Relaxed crystal structures

Ti5NbC5 (C2/m), relaxed in r2SCAN:
{"group": "C2/m", "cell": {"a": 9.738, "b": 4.353, "c": 6.166, "beta": 108.46}, "sites": [["Ti", "2a", 0, 0, 0], ["Ti", "4i", 0.3221, 0, 0.1695], ["Ti", "4i", 0.3288, 0, 0.6532], ["Nb", "2c", 0, 0, 0.5], ["C", "2d", 0, 0.5, 0.5], ["C", "4i", 0.1683, 0, 0.3298], ["C", "4i", 0.1684, 0, 0.8395]]}

TiNbMn2 (Fm-3m), relaxed in r2SCAN:
{"group": "Fm-3m", "cell": {"a": 6.028}, "sites": [["Ti", "4a", 0, 0, 0], ["Nb", "4b", 0.5, 0.5, 0.5], ["Mn", "8c", 0.25, 0.25, 0.25]]}

Ti2NbMn4Al (P4/mmm), relaxed in r2SCAN:
{"group": "P4/mmm", "cell": {"a": 4.325, "c": 6.05}, "sites": [["Nb", "1a", 0, 0, 0], ["Al", "1d", 0.5, 0.5, 0.5], ["Ti", "1c", 0.5, 0.5, 0], ["Ti", "1b", 0, 0, 0.5], ["Mn", "4i", 0, 0.5, 0.2481]]}

Ti3Nb2Mn7 (P-3m1), relaxed in r2SCAN:
{"group": "P-3m1", "cell": {"a": 4.976, "c": 8.193}, "sites": [["Ti", "1a", 0, 0, 0], ["Mn", "1b", 0, 0, 0.5], ["Ti", "2d", "1/3", "2/3", 0.066], ["Nb", "2d", "1/3", "2/3", 0.4359], ["Mn", "6i", 0.8279, 0.1721, 0.2524]]}

Ti3Nb2Mn6Al (P-3m1), relaxed in r2SCAN:
{"group": "P-3m1", "cell": {"a": 4.972, "c": 8.249}, "sites": [["Ti", "1a", 0, 0, 0], ["Al", "1b", 0, 0, 0.5], ["Ti", "2d", "1/3", "2/3", 0.0645], ["Nb", "2d", "1/3", "2/3", 0.4332], ["Mn", "6i", 0.8275, 0.1725, 0.2489]]}

Ti3Nb2Mn6Al (P-3m1), relaxed in PBEsol:
{"group": "P-3m1", "cell": {"a": 4.795, "c": 7.962}, "sites": [["Ti", "1a", 0, 0, 0], ["Al", "1b", 0, 0, 0.5], ["Ti", "2d", "1/3", "2/3", 0.0641], ["Nb", "2d", "1/3", "2/3", 0.4305], ["Mn", "6i", 0.825, 0.175, 0.2481]]}

Ti3Nb2Fe7 (P-3m1), relaxed in r2SCAN:
{"group": "P-3m1", "cell": {"a": 4.896, "c": 8.001}, "sites": [["Ti", "1a", 0, 0, 0], ["Fe", "1b", 0, 0, 0.5], ["Ti", "2d", "1/3", "2/3", 0.0615], ["Nb", "2d", "1/3", "2/3", 0.4384], ["Fe", "6i", 0.8299, 0.1701, 0.2523]]}

Ti3Nb2Mn6Sn (P-3m1), relaxed in r2SCAN:
{"group": "P-3m1", "cell": {"a": 5.041, "c": 8.409}, "sites": [["Ti", "1a", 0, 0, 0], ["Sn", "1b", 0, 0, 0.5], ["Ti", "2d", "1/3", "2/3", 0.0655], ["Nb", "2d", "1/3", "2/3", 0.431], ["Mn", "6i", 0.8258, 0.1742, 0.2405]]}

Ti4Nb2Mn6Sn (R-3m), relaxed in r2SCAN:
{"group": "R-3m", "cell": {"a": 5.007, "c": 28.219}, "sites": [["Sn", "3a", 0, 0, 0], ["Mn", "18h", 0.8369, 0.1631, 0.2542], ["Nb", "6c", 0, 0, 0.1668], ["Ti", "6c", 0, 0, 0.3532], ["Ti", "6c", 0, 0, 0.4536]]}

Ti4Nb2Mn6In (R-3m), relaxed in r2SCAN:
{"group": "R-3m", "cell": {"a": 5.012, "c": 28.285}, "sites": [["In", "3a", 0, 0, 0], ["Mn", "18h", 0.8367, 0.1633, 0.254], ["Nb", "6c", 0, 0, 0.1668], ["Ti", "6c", 0, 0, 0.3532], ["Ti", "6c", 0, 0, 0.4536]]}

Ti4Nb2Mn6Ge (R-3m), relaxed in r2SCAN:
{"group": "R-3m", "cell": {"a": 4.931, "c": 27.507}, "sites": [["Ge", "3a", 0, 0, 0], ["Mn", "18h", 0.8358, 0.1642, 0.2575], ["Nb", "6c", 0, 0, 0.167], ["Ti", "6c", 0, 0, 0.3508], ["Ti", "6c", 0, 0, 0.4526]]}

Ti6Nb3Mn12AlSn2 (P-3m1), relaxed in r2SCAN:
{"group": "P-3m1", "cell": {"a": 5.113, "c": 16.542}, "sites": [["Nb", "1a", 0, 0, 0], ["Al", "1b", 0, 0, 0.5], ["Sn", "2c", 0, 0, 0.2476], ["Ti", "2d", "1/3", "2/3", 0.0325], ["Ti", "2d", "1/3", "2/3", 0.2122], ["Ti", "2d", "1/3", "2/3", 0.7222], ["Nb", "2d", "1/3", "2/3", 0.5334], ["Mn", "6i", 0.8264, 0.1736, 0.1179], ["Mn", "6i", 0.1746, 0.8254, 0.3786]]}

Ti7Nb2Mn12AlSn2 (P-3m1), relaxed in r2SCAN:
{"group": "P-3m1", "cell": {"a": 5.121, "c": 16.601}, "sites": [["Ti", "1a", 0, 0, 0], ["Al", "1b", 0, 0, 0.5], ["Sn", "2c", 0, 0, 0.2488], ["Ti", "2d", "1/3", "2/3", 0.0321], ["Ti", "2d", "1/3", "2/3", 0.2135], ["Ti", "2d", "1/3", "2/3", 0.7205], ["Nb", "2d", "1/3", "2/3", 0.5335], ["Mn", "6i", 0.828, 0.172, 0.1179], ["Mn", "6i", 0.1746, 0.8254, 0.3792]]}

Ti3Nb2Mn6Zn (P-3m1), relaxed in r2SCAN:
{"group": "P-3m1", "cell": {"a": 5.007, "c": 8.189}, "sites": [["Ti", "1a", 0, 0, 0], ["Zn", "1b", 0, 0, 0.5], ["Nb", "2d", "1/3", "2/3", 0.0646], ["Ti", "2d", "1/3", "2/3", 0.4348], ["Mn", "6i", 0.8274, 0.1726, 0.2536]]}

Ti5Nb2Mn9Zn2 (P1), relaxed in r2SCAN:
{"group": "P1", "cell": {"a": 4.974, "b": 5.04, "c": 12.611, "alpha": 78.71, "beta": 78.9, "gamma": 60.65}, "sites": [["Ti", "1a", 0, 0, 0], ["Ti", "1a", 0.0778, 0.0692, 0.7529], ["Ti", "1a", 0.3344, 0.3226, 0.042], ["Ti", "1a", 0.5778, 0.5589, 0.335], ["Ti", "1a", 0.6657, 0.6418, 0.0863], ["Nb", "1a", 0.7651, 0.7715, 0.6654], ["Nb", "1a", 0.8488, 0.8537, 0.419], ["Mn", "1a", 0.0618, 0.5392, 0.8765], ["Mn", "1a", 0.0825, 0.0971, 0.2065], ["Mn", "1a", 0.1128, 0.6122, 0.2108], ["Mn", "1a", 0.3158, 0.8084, 0.5414], ["Mn", "1a", 0.3556, 0.3039, 0.5423], ["Mn", "1a", 0.552, 0.0225, 0.8786], ["Mn", "1a", 0.5823, 0.5442, 0.8729], ["Mn", "1a", 0.5991, 0.0984, 0.2117], ["Mn", "1a", 0.8501, 0.3134, 0.547], ["Zn", "1a", 0.2078, 0.2081, 0.3753], ["Zn", "1a", 0.4447, 0.4174, 0.7116]]}

Ti5Nb2Mn9Zn2 (C2), relaxed in r2SCAN:
{"group": "C2", "cell": {"a": 8.83, "b": 5.001, "c": 12.701, "beta": 103.82}, "sites": [["Ti", "2a", 0, 0, 0], ["Ti", "4c", 0.0441, 0.5265, 0.6229], ["Ti", "4c", 0.2312, 0.9816, 0.7077], ["Nb", "4c", 0.1829, 0.483, 0.0423], ["Mn", "2b", 0, 0.0243, 0.5], ["Mn", "4c", 0.0257, 0.7506, 0.8302], ["Mn", "4c", 0.0296, 0.2711, 0.8346], ["Mn", "4c", 0.2302, 0.982, 0.1707], ["Mn", "4c", 0.248, 0.7368, 0.5004], ["Zn", "4c", 0.1105, 0.0048, 0.333]]}

Ti3Nb2Mn6Zn (P-1), relaxed in r2SCAN:
{"group": "P-1", "cell": {"a": 4.975, "b": 5.035, "c": 8.802, "alpha": 106.16, "beta": 90.33, "gamma": 119.29}, "sites": [["Ti", "1a", 0, 0, 0], ["Ti", "2i", 0.1689, 0.3815, 0.5629], ["Nb", "2i", 0.3006, 0.6233, 0.9385], ["Mn", "2i", 0.2368, 0.0008, 0.253], ["Mn", "2i", 0.2578, 0.4976, 0.2581], ["Mn", "2i", 0.2739, 0.0115, 0.7512], ["Zn", "1f", 0.5, 0, 0.5]]}
